Relaxed structures from a DFT study of interstitial H in amorphous InGaZnO4

They can include metastable forms and reference structures, such as a clean host or a free molecule. Learned potentials proposed many of the starting structures, and made any amorphous part.

A periodic cell (Ga24HIn24O96Zn24, charge +1), relaxed in HSE06:
169
Lattice="12.855 0 0 0 12.855 0 0 0 12.855" pbc="T T T"
O 5.519 7.498 0.175
O 0.839 7.653 0.327
O 11.261 8.592 0.346
O 8.305 7.408 0.39
In 2.828 7.922 0.427
O 2.986 9.977 0.562
Zn 4.751 10.802 0.87
In 7.938 11.532 0.924
O 0.858 3.989 0.95
O 0.215 10.945 1.05
Ga 5.866 0.751 1.147
Zn 7.983 3.353 1.145
Zn 11.216 10.454 1.114
Ga 6.664 8.583 1.242
In 5.165 5.782 1.348
Ga 10.262 0.993 1.448
In 11.739 3.962 1.419
Zn 0.686 0.479 1.479
Zn 2.471 3.092 1.606
O 9.918 2.849 1.733
Zn 12.417 7.602 1.705
O 4.376 1.714 1.817
O 11.236 6.006 1.813
Zn 9.261 6.755 1.921
O 6.663 4.543 1.976
O 8.061 9.662 1.976
O 7.015 1.912 2.145
O 3.503 6.924 2.086
O 6.17 12.033 2.079
O 2.247 12.25 2.108
O 11.797 0.522 2.292
O 5.329 9.492 2.295
O 9.056 12.774 2.352
O 3.772 4.309 2.589
H 11.191 5.834 2.759
O 6.305 7.042 2.849
In 1.339 10.546 2.802
O 1.576 1.86 2.925
O 10.594 10.529 3.008
In 5.514 3.075 3.087
O 0.288 8.584 3.203
In 3.291 0.676 3.32
O 8.942 5.329 3.307
Ga 3.018 5.705 3.44
O 9.958 7.854 3.412
Ga 9.125 9.477 3.428
Zn 4.659 8.155 3.544
Zn 7.928 0.895 3.619
O 11.825 3.849 3.567
Ga 7.141 5.629 3.748
O 1.248 6.063 3.728
O 2.716 9.349 3.805
In 6.146 10.842 3.767
Zn 11.005 12.337 3.826
Zn 10.033 3.006 3.906
Zn 11.764 9.457 4.205
Ga 1.683 7.88 4.325
O 12.836 11.213 4.375
O 4.31 12.038 4.438
In 0.158 1.885 4.45
O 4.419 2.013 4.604
Ga 0.076 4.937 4.614
O 11.026 1.353 4.707
O 8.394 2.457 4.705
O 6.15 4.369 4.695
O 3.532 6.935 4.763
O 7.979 9.883 4.801
In 9.849 6.389 4.925
O 6.987 12.56 4.932
O 5.336 9.399 5.109
Zn 3.619 10.385 5.211
O 1.009 3.579 5.385
O 7.791 6.714 5.404
O 11.832 6.093 5.47
In 5.257 0.501 5.822
O 10.96 8.923 5.84
O 0.925 0.623 5.937
Zn 4.763 3.631 5.863
O 10.033 11.874 5.899
Ga 0.616 11.71 6.034
O 1.249 8.08 6.094
Zn 8.148 11.488 6.051
In 6.929 8.529 6.18
O 2.215 10.919 6.413
Zn 10.483 0.919 6.535
O 9.547 4.967 6.521
In 7.773 2.874 6.594
O 3.442 4.736 6.582
Zn 12.308 7.703 6.632
Ga 10.739 10.453 6.824
In 3.911 6.763 6.901
O 5.722 2.284 6.966
Ga 1.884 3.847 7.017
Ga 7.976 5.818 7.146
Ga 2.021 9.314 7.226
O 5.942 6.94 7.255
O 8.699 1.181 7.411
O 12.39 10.997 7.409
Zn 11.342 5.215 7.525
O 3.868 9.015 7.467
O 7.119 10.337 7.473
O 11.798 1.797 7.646
O 4.665 12.664 7.664
O 0.577 4.866 7.785
Zn 0.827 1.149 7.884
O 2.45 2.311 7.868
O 7.4 4.305 8.083
O 8.338 7.361 8.092
O 11.53 7.043 8.195
In 5.11 10.711 8.221
O 9.769 10.024 8.3
In 4.366 1.849 8.586
O 2.863 6.794 8.687
O 1.246 9.139 8.826
Zn 6.674 7.247 9.089
In 10.031 8.035 9.132
Ga 8.588 1.071 9.222
Ga 11.434 2.64 9.195
Ga 8.233 10.625 9.182
O 11.154 4.446 9.335
O 1.016 12.552 9.268
In 1.192 5.903 9.441
In 12.696 10.539 9.553
Zn 2.763 12.052 9.748
O 6.945 1.661 9.845
In 3.14 8.597 9.769
O 3.818 10.535 9.844
O 4.761 3.447 9.93
O 6.493 11.203 9.857
O 9.858 2.11 9.979
O 8.956 12.244 9.959
In 6.813 3.806 10.121
O 5.379 8.198 10.127
O 0.058 2.136 10.175
O 4.082 0.663 10.323
O 8.287 9.162 10.404
O 11.297 9.075 10.524
O 6.645 5.891 10.58
O 1.939 4.436 10.723
Ga 11.19 5.482 10.847
O 11.806 12.024 10.824
O 12.686 6.564 10.862
O 9.775 6.665 10.949
In 6.072 0.043 10.978
Ga 0.287 0.438 10.971
Zn 6.342 9.57 11.046
Ga 3.601 3.929 11.274
O 0.927 9.715 11.293
Ga 5.057 6.742 11.379
O 3.24 7.311 11.385
Ga 10.119 12.303 11.434
O 1.955 12.378 11.736
Zn 9.778 2.791 11.785
Ga 12.625 8.278 11.75
In 0.667 3.247 11.873
Zn 8.171 5.94 11.869
O 8.132 3.913 12.018
In 9.56 8.765 12.033
Ga 3.292 0.769 12.08
O 11.333 4.081 12.126
O 4.603 5.083 12.276
O 2.936 2.532 12.386
O 10.071 0.955 12.486
O 0.29 1.311 12.638
Ga 1.541 10.788 12.627
O 7.202 0.38 12.662
O 9.691 10.937 12.664
O 4.671 12.644 12.746
O 6.5 10.123 12.816

A periodic cell (Ga24HIn24O96Zn24, charge -1), relaxed in r2SCAN:
169
Lattice="12.855 0 0 0 12.855 0 0 0 12.855" pbc="T T T"
O 5.399 7.554 0.128
O 3.123 9.987 0.328
O 8.239 7.501 0.408
O 0.849 7.807 0.414
In 2.869 7.943 0.44
O 11.234 8.623 0.357
O 0.903 4.106 0.873
Zn 4.78 10.864 0.862
O 0.263 10.89 0.993
In 7.964 11.527 0.985
Zn 11.25 10.476 1.14
Ga 5.973 0.813 1.152
In 5.091 5.76 1.254
Ga 6.631 8.556 1.25
Zn 0.707 0.432 1.454
Ga 10.276 0.986 1.472
In 11.778 4.119 1.479
Zn 2.388 3.087 1.561
O 4.403 1.671 1.74
O 6.449 4.369 1.715
Zn 12.38 7.453 1.74
O 11.162 6.019 1.76
Zn 9.378 6.725 1.822
O 10.024 2.815 1.914
Zn 8.184 3.561 1.979
O 2.316 12.136 2.009
O 3.47 6.896 2.096
O 6.143 12.052 2.069
O 11.781 0.261 2.172
O 5.237 9.491 2.236
O 7.901 9.722 2.217
O 7.05 1.894 2.325
O 9.075 12.755 2.406
O 3.663 4.262 2.563
O 1.656 1.729 2.829
O 6.212 7.064 2.759
In 1.325 10.51 2.804
In 5.414 3.072 3.041
O 8.605 5.273 3.017
O 10.59 10.428 3.02
In 3.378 0.56 3.233
O 0.278 8.579 3.187
Ga 2.993 5.669 3.449
O 12.326 3.616 3.45
O 9.879 7.707 3.495
Zn 4.593 8.153 3.512
Ga 9.143 9.359 3.514
Zn 7.94 0.827 3.712
O 1.23 6.085 3.71
In 6.225 10.756 3.709
Ga 6.996 5.775 3.808
O 2.735 9.314 3.818
Zn 11.026 12.264 3.813
Zn 10.245 2.789 4.025
Zn 11.78 9.407 4.233
Ga 1.666 7.859 4.313
O 12.844 11.216 4.372
O 4.331 11.951 4.436
In 0.358 1.912 4.462
O 4.376 1.978 4.588
H 10.425 4.238 4.618
O 6.024 4.424 4.606
Ga 0.121 4.897 4.616
O 11.21 1.227 4.708
In 9.858 5.961 4.724
O 8.454 2.372 4.755
O 3.546 6.878 4.779
O 8.11 9.838 4.949
O 6.985 12.464 4.939
O 5.43 9.313 5.042
Zn 3.694 10.292 5.274
O 1.211 3.629 5.415
O 7.8 6.626 5.354
O 11.853 6.002 5.543
In 5.256 0.469 5.796
Zn 4.774 3.619 5.87
O 11.026 8.971 5.898
O 10.018 11.906 5.879
O 1.04 0.65 5.972
Ga 0.632 11.75 6.026
O 1.231 8.043 6.079
Zn 8.152 11.486 6.112
In 7.024 8.514 6.203
O 2.198 10.902 6.378
Zn 10.543 0.898 6.537
In 7.877 2.922 6.627
Zn 12.282 7.653 6.609
O 9.464 4.942 6.677
O 3.561 4.734 6.774
Ga 10.742 10.508 6.827
O 5.787 2.262 6.903
In 3.926 6.804 6.938
Ga 1.954 3.868 7.104
Ga 7.906 5.86 7.174
Ga 2.006 9.288 7.194
O 5.985 6.959 7.285
O 3.877 9.058 7.273
O 8.753 1.173 7.423
O 12.344 11.182 7.413
Zn 11.328 5.202 7.522
O 7.124 10.357 7.517
O 11.814 1.865 7.625
O 4.672 12.652 7.665
O 0.569 4.831 7.808
Zn 0.838 1.205 7.904
O 2.496 2.302 7.925
O 8.354 7.463 8.028
O 7.277 4.341 8.069
In 5.086 10.671 8.231
O 11.625 7.022 8.259
O 9.797 10.083 8.336
In 4.469 1.863 8.567
O 2.738 6.973 8.655
O 1.106 9.186 8.736
Zn 6.715 7.425 9.122
In 10.08 8.057 9.115
Ga 8.579 1.081 9.23
Ga 11.424 2.669 9.205
Ga 8.207 10.636 9.2
O 0.978 12.595 9.275
O 11.146 4.478 9.371
In 1.079 5.993 9.418
In 12.644 10.618 9.533
Zn 2.763 12.184 9.672
O 6.908 1.661 9.789
O 3.684 10.582 9.75
O 4.757 3.495 9.887
In 2.869 8.72 9.914
O 6.443 11.192 9.89
O 9.892 2.049 10.01
O 8.905 12.251 10.012
In 6.8 3.898 10.108
O 5.282 8.322 10.074
O 0.063 2.154 10.159
O 4.093 0.695 10.306
O 8.243 9.147 10.378
O 6.592 6.048 10.542
O 11.306 9.135 10.537
O 1.889 4.468 10.635
Ga 11.135 5.498 10.917
O 9.754 6.741 10.944
O 11.791 12.063 10.874
In 6.104 0.067 10.989
Ga 0.287 0.476 11.004
O 12.648 6.59 10.961
Zn 6.29 9.579 11.09
Ga 3.545 3.954 11.197
O 1.002 9.697 11.227
Ga 4.979 6.809 11.293
O 3.137 7.296 11.36
Ga 10.094 12.369 11.471
O 8.188 4.07 11.687
O 1.963 12.424 11.729
Zn 9.676 2.841 11.8
In 0.617 3.305 11.849
Ga 12.612 8.323 11.813
Zn 8.117 6.02 11.856
In 9.543 8.808 12.021
Ga 3.329 0.8 12.076
O 11.297 4.069 12.144
O 4.537 5.135 12.167
O 2.92 2.56 12.342
O 10.038 1.026 12.515
Ga 1.604 10.8 12.586
O 7.27 0.4 12.68
O 0.275 1.353 12.663
O 9.697 10.969 12.696
O 4.725 12.662 12.706
O 6.594 10.111 12.842

A periodic cell (Ga24HIn24O96Zn24, charge -1), relaxed in HSE06:
169
Lattice="12.855 0 0 0 12.855 0 0 0 12.855" pbc="T T T"
O 5.444 7.545 0.13
O 11.238 8.626 0.338
O 8.251 7.498 0.382
O 0.824 7.75 0.384
In 2.823 7.926 0.411
O 3.067 9.969 0.426
O 0.864 4.099 0.867
Zn 4.777 10.839 0.852
O 0.25 10.901 1.022
In 7.97 11.52 0.985
Zn 11.24 10.465 1.141
Ga 5.987 0.794 1.178
Ga 6.65 8.576 1.224
In 5.119 5.777 1.259
Zn 0.69 0.438 1.472
Ga 10.255 1 1.475
In 11.752 4.13 1.484
Zn 2.34 3.114 1.593
O 6.407 4.308 1.615
O 4.417 1.641 1.749
Zn 12.364 7.454 1.731
O 11.14 6.02 1.765
Zn 9.35 6.72 1.828
O 10.005 2.828 1.909
Zn 8.154 3.574 1.986
O 2.291 12.155 2.04
O 3.477 6.902 2.058
O 6.178 12.037 2.086
O 11.765 0.304 2.184
O 5.276 9.495 2.245
O 7.937 9.702 2.171
O 7.041 1.894 2.351
O 9.069 12.762 2.408
O 3.642 4.263 2.574
O 6.192 7.041 2.785
In 1.328 10.512 2.798
O 1.652 1.739 2.859
In 5.396 3.081 3.006
O 8.552 5.28 3.019
O 10.573 10.433 3.025
In 3.369 0.578 3.231
O 0.277 8.581 3.181
O 12.355 3.615 3.428
Ga 2.999 5.698 3.421
O 9.846 7.704 3.499
Zn 4.588 8.167 3.495
Ga 9.131 9.359 3.51
Zn 7.926 0.824 3.724
O 1.242 6.093 3.708
In 6.213 10.764 3.725
O 2.721 9.316 3.804
Zn 11.027 12.279 3.805
Ga 6.986 5.794 3.864
Zn 10.212 2.788 4.036
Zn 11.788 9.437 4.218
Ga 1.654 7.867 4.315
O 12.849 11.225 4.366
O 4.329 11.98 4.423
In 0.341 1.92 4.475
H 10.46 4.297 4.459
O 4.387 1.98 4.577
O 5.997 4.421 4.57
Ga 0.122 4.901 4.589
O 11.199 1.246 4.721
In 9.874 5.972 4.708
O 8.443 2.365 4.794
O 3.534 6.899 4.761
O 8.054 9.829 4.918
O 6.971 12.468 4.965
O 5.392 9.339 5.058
Zn 3.67 10.326 5.231
O 1.151 3.628 5.447
O 7.806 6.626 5.387
O 11.874 6.021 5.505
In 5.242 0.481 5.791
Zn 4.754 3.613 5.839
O 11.025 8.994 5.872
O 10.018 11.899 5.903
O 1.013 0.645 5.975
Ga 0.625 11.748 6.023
O 1.234 8.067 6.083
Zn 8.15 11.462 6.106
In 6.982 8.514 6.204
O 2.199 10.908 6.354
Zn 10.534 0.903 6.548
In 7.821 2.863 6.649
O 9.549 4.966 6.642
Zn 12.267 7.662 6.583
O 3.535 4.736 6.723
Ga 10.757 10.505 6.838
O 5.748 2.269 6.922
In 3.9 6.796 6.901
Ga 1.939 3.881 7.104
Ga 8.018 5.84 7.173
O 5.929 6.989 7.245
Ga 2 9.317 7.192
O 8.748 1.171 7.449
O 3.86 9.069 7.373
O 12.374 11.134 7.425
Zn 11.376 5.225 7.532
O 7.109 10.345 7.517
O 11.818 1.844 7.645
O 4.668 12.67 7.651
Zn 0.843 1.189 7.913
O 2.486 2.316 7.923
O 0.597 4.865 7.851
O 7.333 4.338 8.05
O 8.32 7.438 8.054
O 11.567 7.062 8.219
In 5.102 10.717 8.233
O 9.769 10.067 8.306
In 4.429 1.857 8.581
O 2.793 6.907 8.656
O 1.197 9.211 8.781
Zn 6.638 7.337 9.068
In 10.052 8.065 9.113
Ga 11.434 2.664 9.21
Ga 8.22 10.643 9.202
Ga 8.597 1.071 9.254
O 1.003 12.583 9.297
O 11.144 4.468 9.361
In 1.165 5.965 9.476
In 12.679 10.598 9.562
Zn 2.771 12.146 9.75
O 6.933 1.653 9.813
In 3.03 8.687 9.8
O 3.761 10.588 9.8
O 4.77 3.468 9.913
O 6.473 11.222 9.884
O 9.913 2.038 10.014
O 8.939 12.244 10.011
In 6.811 3.876 10.091
O 5.31 8.302 10.088
O 0.065 2.15 10.173
O 4.105 0.696 10.329
O 8.27 9.173 10.394
O 6.565 6.01 10.529
O 11.301 9.129 10.515
O 1.911 4.437 10.679
Ga 11.15 5.499 10.89
O 12.657 6.594 10.913
O 9.77 6.742 10.929
O 11.8 12.064 10.868
In 6.107 0.072 11.005
Ga 0.296 0.469 11.004
Zn 6.33 9.588 11.065
Ga 3.57 3.928 11.238
Ga 4.988 6.802 11.315
O 3.157 7.342 11.339
O 0.95 9.726 11.267
Ga 10.112 12.365 11.478
O 8.199 4.07 11.642
Zn 9.692 2.848 11.789
Zn 8.124 6.02 11.809
Ga 12.608 8.32 11.791
O 1.981 12.412 11.754
In 0.608 3.289 11.861
In 9.557 8.802 12.016
Ga 3.341 0.792 12.109
O 11.305 4.083 12.136
O 4.5 5.162 12.189
O 2.94 2.546 12.376
O 10.038 1.022 12.519
Ga 1.585 10.796 12.61
O 7.263 0.387 12.694
O 0.303 1.34 12.657
O 9.697 10.97 12.698
O 4.733 12.643 12.717
O 6.579 10.122 12.832

A periodic cell (Ga24HIn24O96Zn24, charge -1), relaxed in r2SCAN:
169
Lattice="12.855 0 0 0 12.855 0 0 0 12.855" pbc="T T T"
O 5.357 7.591 0.206
O 8.077 7.807 0.334
H 10.169 6.318 0.429
O 0.911 7.766 0.435
O 11.262 8.473 0.359
In 2.941 7.91 0.48
O 2.986 9.999 0.599
O 9.534 5.636 0.698
Zn 4.705 10.917 0.919
O 0.83 4.022 1.041
O 0.216 10.975 1.019
In 8.006 11.67 0.973
Zn 8.079 3.354 1.14
Ga 6.632 8.785 1.1
Ga 5.885 0.809 1.152
Zn 11.278 10.311 1.15
In 5.266 5.802 1.382
Zn 0.753 0.474 1.505
Ga 10.408 1.141 1.544
In 11.693 4.683 1.544
Zn 2.432 3.16 1.668
Zn 12.452 7.224 1.747
O 4.41 1.731 1.841
O 9.94 2.931 1.755
O 6.718 4.492 1.919
Zn 8.629 6.747 2.032
O 6.141 12.077 2.069
O 2.323 12.226 2.083
O 7.084 1.89 2.178
O 3.616 6.915 2.187
O 7.884 9.92 2.219
O 5.286 9.481 2.25
O 11.912 0.594 2.449
O 9.191 12.834 2.427
O 3.817 4.286 2.609
In 1.415 10.479 2.721
O 1.617 1.849 2.931
O 6.606 6.982 2.859
O 10.614 10.464 3.007
In 5.575 3.072 3.096
O 0.316 8.504 3.148
In 3.317 0.674 3.34
O 9.766 7.736 3.285
O 8.945 5.09 3.549
Zn 4.687 8.18 3.549
Ga 9.141 9.431 3.461
O 11.817 3.851 3.605
Ga 3.164 5.669 3.555
Zn 7.998 0.928 3.672
In 6.282 10.799 3.71
O 1.389 6.029 3.805
O 2.771 9.313 3.818
Zn 10.858 12.345 3.823
Zn 9.859 3.209 3.867
Ga 7.193 5.59 3.995
Zn 11.858 9.445 4.171
In 12.842 1.908 4.285
Ga 1.696 7.86 4.306
O 0.048 11.152 4.297
O 4.369 12.013 4.426
O 4.459 1.997 4.634
Ga 0.111 4.927 4.584
O 10.818 1.436 4.691
O 5.967 4.451 4.696
O 8.216 2.523 4.754
O 3.683 6.945 4.814
In 9.999 6.356 4.86
O 8.131 9.808 4.949
O 7.062 12.52 4.929
O 5.439 9.39 5.07
Zn 3.701 10.367 5.215
O 0.983 3.535 5.385
O 11.966 6.161 5.47
O 7.891 6.636 5.525
In 5.31 0.464 5.822
O 10.986 8.872 5.768
O 10.097 11.873 5.837
O 0.761 0.655 5.859
Zn 4.709 3.584 5.891
Ga 0.625 11.722 5.944
O 1.318 8.107 6.09
Zn 8.203 11.476 6.092
In 6.999 8.493 6.232
O 2.257 11 6.362
Zn 10.504 0.945 6.524
O 3.425 4.735 6.607
O 9.765 4.964 6.559
Zn 12.383 7.741 6.649
In 7.768 2.787 6.706
Ga 10.771 10.418 6.753
In 3.925 6.785 6.929
O 5.715 2.284 7.003
Ga 1.865 3.815 6.995
Ga 8.24 5.756 7.239
Ga 2.049 9.399 7.193
O 5.931 7.02 7.329
O 12.434 10.947 7.334
O 3.89 9.086 7.42
O 8.716 1.069 7.461
Zn 11.494 5.226 7.535
O 7.171 10.358 7.498
O 11.779 1.786 7.695
O 4.675 12.661 7.674
Zn 0.801 1.135 7.811
O 2.444 2.267 7.834
O 0.618 4.857 7.837
O 7.519 4.292 8.149
O 8.396 7.346 8.142
O 11.623 7.082 8.219
In 5.138 10.705 8.231
O 9.834 10.057 8.278
In 4.367 1.857 8.61
O 2.882 6.834 8.712
O 1.263 9.18 8.785
Zn 6.712 7.224 9.13
Ga 11.444 2.657 9.243
In 10.094 8.058 9.155
Ga 8.274 10.653 9.173
O 1.011 12.565 9.228
Ga 8.616 1.046 9.291
O 11.156 4.469 9.336
In 1.244 5.9 9.509
In 12.692 10.546 9.528
Zn 2.762 12.069 9.706
O 6.928 1.625 9.808
In 3.099 8.637 9.821
O 3.829 10.562 9.869
O 6.514 11.226 9.852
O 9.879 2.098 10.045
O 4.765 3.473 9.96
O 8.998 12.229 10.042
O 5.388 8.217 10.148
O 0.07 2.162 10.223
In 6.839 3.788 10.198
O 4.059 0.673 10.327
O 8.303 9.192 10.364
O 11.329 9.118 10.559
O 6.69 5.922 10.66
O 1.927 4.416 10.789
O 11.843 12.023 10.842
Ga 11.203 5.491 10.862
O 12.711 6.582 10.918
O 9.792 6.705 10.939
In 6.065 0.036 11.002
Ga 0.318 0.452 10.967
Zn 6.375 9.589 11.04
Ga 3.599 3.933 11.33
O 0.986 9.676 11.262
Ga 5.054 6.754 11.391
O 3.202 7.278 11.381
Ga 10.18 12.315 11.513
O 1.98 12.352 11.695
Ga 12.665 8.271 11.826
Zn 9.846 2.812 11.872
In 0.593 3.263 12
O 8.105 3.798 11.951
Zn 8.257 5.888 11.956
In 9.56 8.817 12.028
Ga 3.267 0.79 12.089
O 11.383 4.101 12.118
O 4.619 5.102 12.311
O 2.944 2.543 12.44
O 10.15 0.959 12.579
Ga 1.549 10.774 12.6
O 7.231 0.46 12.665
O 0.336 1.258 12.664
O 9.727 10.938 12.734
O 4.674 12.689 12.743
O 6.485 10.301 12.773

A periodic cell (Ga24HIn24O96Zn24, charge -1), relaxed in HSE06:
169
Lattice="12.855 0 0 0 12.855 0 0 0 12.855" pbc="T T T"
O 5.515 7.532 0.202
H 9.906 4.845 0.272
O 0.834 7.679 0.399
O 11.28 8.646 0.379
O 3.124 9.957 0.391
In 2.831 7.913 0.488
O 9.055 5.184 0.602
O 8.252 7.866 0.554
Zn 4.768 10.898 0.867
O 0.957 4.035 1.023
O 0.339 10.723 1.01
In 7.96 11.636 0.971
Ga 5.918 0.861 1.161
Ga 6.682 8.737 1.181
Zn 11.279 10.726 1.157
Ga 10.287 1.02 1.432
In 5.216 5.82 1.39
Zn 0.686 0.508 1.515
Zn 2.54 3.076 1.61
In 12.09 4.884 1.744
Zn 12.296 7.558 1.743
O 4.379 1.735 1.848
Zn 8.324 3.653 1.847
Zn 9.179 6.691 1.848
O 10.073 2.774 1.932
O 11.719 0.003 1.957
O 6.588 4.525 2.135
O 3.509 6.897 2.118
O 6.088 12.102 2.052
O 2.274 12.213 2.053
O 5.268 9.472 2.228
O 7.039 1.943 2.286
O 7.839 9.947 2.345
O 9.078 12.792 2.377
O 3.775 4.282 2.707
In 1.378 10.521 2.808
O 1.589 1.791 2.916
O 6.234 6.965 3.025
O 10.611 10.445 3.039
In 5.487 3.046 3.171
O 0.311 8.564 3.219
In 3.326 0.609 3.301
O 9.915 7.735 3.332
O 8.864 5.189 3.354
Ga 3.049 5.71 3.494
Ga 9.156 9.407 3.493
Zn 4.697 8.159 3.568
Zn 7.981 0.888 3.666
O 12.025 3.847 3.734
In 6.219 10.821 3.669
O 1.284 6.069 3.793
O 2.756 9.337 3.83
Zn 11.05 12.284 3.779
Zn 10.302 2.861 3.897
Ga 7.103 5.599 3.906
Zn 11.84 9.482 4.23
Ga 1.698 7.888 4.351
O 0.031 11.25 4.355
O 4.318 11.99 4.434
O 11.278 1.229 4.62
In 0.35 1.989 4.569
O 4.37 1.982 4.657
O 8.67 2.342 4.757
Ga 0.173 4.987 4.791
In 9.934 6.23 4.824
O 3.556 6.936 4.815
O 6.311 4.191 4.888
O 6.997 12.506 4.918
O 5.489 9.415 5.038
O 8.252 9.751 5.046
Zn 3.712 10.318 5.28
O 7.869 6.655 5.444
O 1.219 3.663 5.49
O 11.874 6.121 5.585
In 5.249 0.44 5.823
O 11.061 8.988 5.867
O 10.031 11.942 5.89
O 1.077 0.652 5.976
Zn 4.761 3.607 5.955
Ga 0.631 11.763 6.026
O 1.271 8.072 6.123
Zn 8.161 11.467 6.058
In 7.016 8.518 6.204
O 2.2 10.931 6.368
Zn 10.496 0.988 6.458
In 7.753 2.921 6.464
O 9.636 4.939 6.533
Zn 12.329 7.766 6.724
O 3.562 4.783 6.774
Ga 10.735 10.518 6.81
O 5.746 2.218 6.963
In 3.908 6.861 6.953
Ga 1.99 3.9 7.173
Ga 8.118 5.828 7.169
Ga 2.034 9.35 7.224
O 5.924 7.061 7.268
O 3.889 9.109 7.255
O 8.73 1.27 7.369
O 12.361 11.142 7.405
O 11.862 1.903 7.548
O 7.125 10.371 7.522
Zn 11.381 5.263 7.562
O 4.641 12.618 7.666
Zn 0.864 1.192 7.89
O 2.507 2.321 7.948
O 7.339 4.348 7.944
O 0.651 4.912 7.885
O 8.342 7.377 8.129
In 5.108 10.667 8.248
O 11.5 7.086 8.252
O 9.79 10.084 8.308
In 4.445 1.806 8.608
O 2.815 6.981 8.726
O 1.155 9.212 8.765
Zn 6.623 7.299 9.093
Ga 8.568 1.094 9.165
Ga 11.463 2.649 9.152
In 10.021 8.111 9.184
Ga 8.213 10.659 9.184
O 11.11 4.447 9.32
O 0.988 12.611 9.278
In 12.656 10.605 9.544
In 1.265 5.93 9.557
O 6.859 1.584 9.7
Zn 2.755 12.131 9.695
O 3.706 10.547 9.758
O 10.003 1.883 9.939
O 4.707 3.474 9.92
In 6.748 3.835 9.926
O 6.445 11.196 9.898
In 2.904 8.703 9.981
O 8.9 12.264 9.968
O 0.051 2.197 10.212
O 5.327 8.279 10.16
O 4.079 0.658 10.322
O 8.317 9.213 10.408
O 6.578 5.961 10.557
O 11.331 9.16 10.564
O 1.912 4.437 10.831
Ga 11.178 5.532 10.815
O 12.684 6.618 10.884
O 11.817 12.059 10.874
In 6.102 0.062 10.998
Ga 0.294 0.495 10.991
O 9.786 6.762 10.96
Zn 6.376 9.57 11.078
O 1.054 9.651 11.241
Ga 3.598 3.936 11.337
O 8.228 3.857 11.292
Ga 5.049 6.784 11.399
O 3.199 7.272 11.429
Ga 10.103 12.398 11.412
Zn 9.768 2.802 11.671
Zn 8.229 5.776 11.697
O 1.966 12.384 11.719
Ga 12.625 8.32 11.82
In 0.511 3.323 11.99
Ga 3.293 0.786 12.071
O 11.305 4.184 12.121
In 9.572 8.869 12.089
O 4.606 5.109 12.324
O 2.997 2.534 12.437
O 10.045 1.032 12.476
Ga 1.632 10.773 12.588
O 7.224 0.467 12.68
O 0.355 1.339 12.659
O 9.701 11.031 12.695
O 4.703 12.715 12.735
O 6.571 10.243 12.818
